Relaxed structures: GaAs0.5Sb0.5/In0.25Al0.75As on In0.26Ga0.74As(001)

Each layer is strained to the substrate's lattice, and an alloy is one quasirandom cell.

Bulk GaAs0.5Sb0.5, strained in its (001) plane (8 As, 16 Ga and 8 Sb atoms), relaxed in r2SCAN+rVV10:
32
Lattice="8.1515 0 0 0 8.1515 0 0 0 11.9497" pbc="T T T"
Ga 8.048 3.97 0.745
Ga 8.144 0.089 0.85
Ga 4.197 4.079 0.854
Ga 4.073 0.007 0.957
As 2 0.039 2.297
As 6.143 0.026 2.293
As 6.158 4.043 2.296
Sb 2.013 4.054 2.283
Ga 6.206 6.115 3.641
Ga 6.123 2.028 3.733
Ga 1.928 6.223 3.734
Ga 2.037 1.944 3.828
As 4.109 1.993 5.172
As 8.125 2.008 5.175
Sb 4.097 6.139 5.186
As 8.112 6.151 5.172
Ga 8.145 4.078 6.511
Ga 8.061 0.007 6.618
Ga 4.073 3.954 6.614
Ga 4.182 0.104 6.724
Sb 2.013 0.035 8.176
As 6.156 0.047 8.156
Sb 2 4.033 8.165
Sb 6.144 4.047 8.162
Ga 6.117 6.231 9.59
Ga 6.214 1.938 9.709
Ga 2.045 6.107 9.709
Ga 1.921 2.035 9.828
Sb 8.117 6.138 11.242
Sb 4.104 2.008 11.256
As 8.105 1.996 11.263
Sb 4.119 6.152 11.253

Bulk In0.25Al0.75As, strained in its (001) plane (12 Al, 16 As and 4 In atoms), relaxed in r2SCAN+rVV10:
32
Lattice="8.1515 0 0 0 8.1515 0 0 0 11.5355" pbc="T T T"
Al 4.122 4.092 0.696
Al 8.103 4.096 0.694
Al 4.129 8.134 0.697
In 8.096 8.13 0.695
As 2.035 4.077 1.985
As 2.135 0 2.073
As 6.112 4.088 2.186
As 6.013 8.144 2.274
In 2.05 2.061 3.633
Al 6.098 2.056 3.636
In 2.052 6.092 3.632
Al 6.1 6.099 3.629
As 8.055 2.039 5.134
As 4.185 6.104 5.135
As 8.044 6.113 5.112
As 4.172 2.047 5.157
Al 4.116 4.088 6.514
Al 8.104 4.089 6.511
Al 4.12 8.137 6.518
Al 8.107 8.138 6.514
As 2.045 4.172 7.822
As 2.038 8.056 7.846
As 6.114 0 7.976
As 6.099 4.075 7.953
In 2.061 2.051 9.348
Al 2.057 6.099 9.341
Al 6.097 2.052 9.352
Al 6.1 6.099 9.351
As 8.145 6.015 10.701
As 8.046 2.136 10.79
As 4.091 6.113 10.788
As 4.189 2.036 10.877

A superlattice of the two layers (17 Al, 38 As, 24 Ga, 7 In and 10 Sb atoms), relaxed in r2SCAN:
96
Lattice="8.1515 0 0 0 8.1515 0 0 0 35.243" pbc="T T T"
Ga 8.111 0.027 0.837
Ga 8.043 4.046 0.778
Ga 4.109 0.004 0.882
Ga 4.192 4.076 0.861
As 2.016 0.026 2.235
As 6.13 0.013 2.299
Sb 2.015 4.064 2.29
As 6.146 4.057 2.317
Ga 6.125 2.026 3.73
Ga 6.184 6.118 3.667
Ga 1.946 6.238 3.725
Ga 2.033 1.93 3.795
As 4.102 1.987 5.166
As 8.131 2.003 5.169
Sb 4.087 6.141 5.216
As 8.121 6.155 5.164
Ga 0 4.078 6.512
Ga 8.071 0.006 6.62
Ga 4.068 3.943 6.625
Ga 4.181 0.111 6.739
Sb 2.011 0.036 8.192
As 6.165 0.051 8.161
Sb 1.998 4.027 8.184
Sb 6.146 4.048 8.172
Ga 6.123 6.239 9.605
Ga 6.217 1.934 9.725
Ga 2.045 6.107 9.727
Ga 1.913 2.029 9.851
Sb 4.103 1.992 11.272
As 8.103 1.987 11.292
Sb 8.12 6.141 11.272
Sb 4.122 6.169 11.27
Ga 8.048 3.964 12.721
Ga 4.207 4.078 12.789
Ga 0.002 0.089 12.852
Ga 4.068 0.009 12.959
Sb 2.036 4.051 14.225
As 2.001 0.042 14.333
As 6.146 0.03 14.295
As 6.143 4.037 14.252
Ga 6.199 6.096 15.614
Ga 6.107 2.047 15.73
Ga 1.941 6.179 15.728
Ga 2.06 1.993 15.835
As 8.12 2.121 17.139
As 8.105 6.028 17.137
As 4.123 2.025 17.226
Sb 4.114 6.126 17.184
In 8.081 0.004 18.65
Al 8.109 4.066 18.623
Al 4.142 0.093 18.733
Al 4.114 3.982 18.705
As 2.015 4.056 19.97
As 2.114 0.019 20.059
As 6.132 4.052 20.157
As 6.036 0.027 20.284
In 2.024 2.06 21.646
In 2.052 6.092 21.604
Al 6.101 6.091 21.593
Al 6.118 2.064 21.663
As 4.188 6.1 23.111
As 8.041 6.111 23.092
As 8.053 2.042 23.171
As 4.166 2.051 23.153
Al 4.115 4.093 24.511
Al 8.103 4.102 24.521
Al 4.12 8.134 24.51
Al 8.105 8.127 24.519
As 2.046 4.177 25.826
As 2.04 8.053 25.848
As 6.096 4.08 25.958
As 6.11 8.149 25.979
Al 2.056 6.099 27.348
In 2.059 2.053 27.355
Al 6.095 2.052 27.359
Al 6.097 6.101 27.36
As 8.144 6.015 28.711
As 8.043 2.136 28.805
As 4.087 6.112 28.792
As 4.188 2.038 28.889
Al 4.12 4.099 30.245
Al 8.098 4.099 30.248
Al 4.12 8.127 30.238
In 8.103 8.128 30.251
As 2.035 4.086 31.536
As 2.142 8.143 31.638
As 6.104 4.101 31.748
As 6.003 8.13 31.811
Al 6.083 2.04 33.159
In 2.072 2.069 33.184
In 2.054 6.084 33.212
Al 6.094 6.114 33.208
As 8.042 2.023 34.625
As 4.19 2.047 34.715
As 4.182 6.11 34.732
As 8.045 6.125 34.687
